Relaxed surfaces of Mg4Zn3O7 (Cmmm)

Miller indices refer to the conventional cell with roughly a = 29.6 Å, b = 4.2 Å, c = 4.2 Å. A slab's termination, or an adsorbate's site, needn't be the most stable one. Unless it was free, the lattice is the bulk crystal's, which may come from another functional.

A (100) slab with H2O added as an adsorbate (H2Mg16O29Zn12), relaxed in r2SCAN with the first 40 atoms held:
59
Lattice="4.2311 4.2353 0 -4.2311 4.2353 0 0 0 27.0295" pbc="T T F"
Zn 0 0 5.927
Mg -2.116 2.118 5.949
O 0 2.118 5.864
Mg 2.116 2.118 5.949
O -2.116 4.235 5.925
Zn 0 4.235 5.927
O 2.116 4.235 5.925
O 0 6.353 5.864
O 0 0 8.036
O -2.116 2.118 8.039
Zn 0 2.118 8.019
O 2.116 2.118 8.039
Mg -2.116 4.235 8.038
O 0 4.235 8.036
Mg 2.116 4.235 8.038
Zn 0 6.353 8.019
Mg -2.116 2.118 10.147
Mg 2.116 2.118 10.147
O -2.116 4.235 10.144
O 2.116 4.235 10.144
Zn 0 0 10.152
O 0 2.118 10.173
Zn 0 4.235 10.152
O 0 6.353 10.173
O 0 0 12.265
O -2.116 2.118 12.265
Mg 0 2.118 12.265
O 2.116 2.118 12.265
Mg -2.116 4.235 12.265
O 0 4.235 12.265
Mg 2.116 4.235 12.265
Mg 0 6.353 12.265
Zn 0 0 14.377
Mg -2.116 2.118 14.382
O 0 2.118 14.357
Mg 2.116 2.118 14.382
O -2.116 4.235 14.385
Zn 0 4.235 14.377
O 2.116 4.235 14.385
O 0 6.353 14.357
O 0.001 0.006 16.478
O -2.111 2.12 16.482
Zn 0.007 2.124 16.506
O 2.11 2.117 16.51
Mg -2.126 4.242 16.497
O -0.002 4.227 16.498
Mg 2.125 4.229 16.492
Zn -0.005 6.344 16.504
O -2.226 4.225 18.604
Zn 0.009 4.239 18.593
O 2.218 4.249 18.58
Mg 2.105 6.352 18.564
Zn -0.003 8.458 18.575
O -0.046 2.234 18.731
O 0.02 6.251 18.653
Mg -2.066 6.361 18.685
H 0.721 2.087 20.381
O 1.621 2.082 20.788
H -2.479 5.425 21.123

A (100) slab with H2O added as an adsorbate (H2Mg16O29Zn12), relaxed in r2SCAN with the first 40 atoms held:
59
Lattice="4.2311 4.2353 0 -4.2311 4.2353 0 0 0 27.0295" pbc="T T F"
Zn 0 0 5.927
Mg -2.116 2.118 5.949
O 0 2.118 5.864
Mg 2.116 2.118 5.949
O -2.116 4.235 5.925
Zn 0 4.235 5.927
O 2.116 4.235 5.925
O 0 6.353 5.864
O 0 0 8.036
O -2.116 2.118 8.039
Zn 0 2.118 8.019
O 2.116 2.118 8.039
Mg -2.116 4.235 8.038
O 0 4.235 8.036
Mg 2.116 4.235 8.038
Zn 0 6.353 8.019
Mg -2.116 2.118 10.147
Mg 2.116 2.118 10.147
O -2.116 4.235 10.144
O 2.116 4.235 10.144
Zn 0 0 10.152
O 0 2.118 10.173
Zn 0 4.235 10.152
O 0 6.353 10.173
O 0 0 12.265
O -2.116 2.118 12.265
Mg 0 2.118 12.265
O 2.116 2.118 12.265
Mg -2.116 4.235 12.265
O 0 4.235 12.265
Mg 2.116 4.235 12.265
Mg 0 6.353 12.265
Zn 0 0 14.377
Mg -2.116 2.118 14.382
O 0 2.118 14.357
Mg 2.116 2.118 14.382
O -2.116 4.235 14.385
Zn 0 4.235 14.377
O 2.116 4.235 14.385
O 0 6.353 14.357
O 0.002 0.003 16.5
O -2.105 2.121 16.49
Zn 0 2.111 16.504
O 2.106 2.117 16.486
Mg -2.127 4.235 16.498
O -0.002 4.232 16.487
Mg 2.127 4.237 16.492
Zn 0.001 6.352 16.498
Mg 2.114 2.122 18.552
O -2.168 4.242 18.601
Zn 0.004 4.248 18.602
O 2.164 4.24 18.572
Mg 2.12 6.347 18.565
O 0.002 2.231 18.744
O 0 6.286 18.656
Zn -0.01 8.377 18.698
H 0.051 1.458 20.324
O -0.001 0.618 20.851
H -3.342 4.703 21.185
